Relaxed surfaces of Si3As4O12 (P1)

Miller indices refer to the conventional cell with roughly a = 4.8 Å, b = 4.8 Å, c = 13.5 Å, alpha = 91.0°, beta = 89.9°, gamma = 62.5°. A slab's termination, or an adsorbate's site, needn't be the most stable one. Unless it was free, the lattice is the bulk crystal's, which may come from another functional.

A (001) slab (8 As, 24 O and 6 Si atoms), relaxed in r2SCAN with the first 14 atoms held:
38
Lattice="4.8487 0 0 -0.3796 8.5951 0 0 0 27.486" pbc="T T F"
As 2.102 3.989 12
As 4.337 8.286 12
O 1.376 0.46 12.561
O 3.611 4.757 12.561
O 1.191 4.29 13.498
O 3.426 8.588 13.498
Si 2.24 0.117 13.902
Si 4.474 4.415 13.902
O 3.932 3.049 14.553
O 1.318 7.347 14.553
O 2.09 1.282 15.011
O 4.324 5.58 15.011
Si 3.057 2.363 15.72
Si 0.443 6.66 15.72
As 0.223 2.259 7.87
As 1.605 7.878 8.089
O 0.797 0.641 8.477
O 0.791 6.35 8.534
O 3.494 2.116 8.633
O 0.93 3.541 8.973
O 2.503 8.177 9.581
As 0.238 5.075 9.694
As 2.801 1.328 10.129
O 1.518 5.319 10.943
O 4.264 1.195 11.142
O 2.178 3.436 16.529
O 4.412 7.754 16.497
O 4.098 1.65 16.72
O 1.365 5.911 16.805
Si 4.783 0.426 17.488
Si 1.601 4.514 17.57
O 1.448 0.81 17.97
O 0.211 3.92 18.182
O 3.892 0.015 18.8
O 2.653 4.915 18.754
O 3.056 2.448 19.447
As 2.446 0.778 19.457
As 3.925 4.003 19.551

A (001) slab (4 As, 12 O and 3 Si atoms), relaxed in r2SCAN with the first 9 atoms held:
19
Lattice="4.8438 0 0 -2.2368 4.3019 0 0 0 26.3672" pbc="T T F"
O -1.749 3.38 10.905
Si 3.707 1.933 11.309
O 0.325 2.082 11.96
O 2.742 1.263 12.417
Si 1.337 1.622 13.127
O 0.837 0.295 13.898
O 1.485 2.837 14.182
Si 2.341 3.995 14.912
O 3.645 0.922 15.385
O -0.966 2.284 7.076
As 2.282 2.036 7.27
O 1.774 3.159 8.556
As -1.948 4.298 9.395
O 3.784 0.993 9.981
O 3.042 3.343 16.232
As 3.047 1.687 16.874
O -0.199 1.923 17.695
As 0.175 3.173 18.9
O 1.778 2.964 19.103
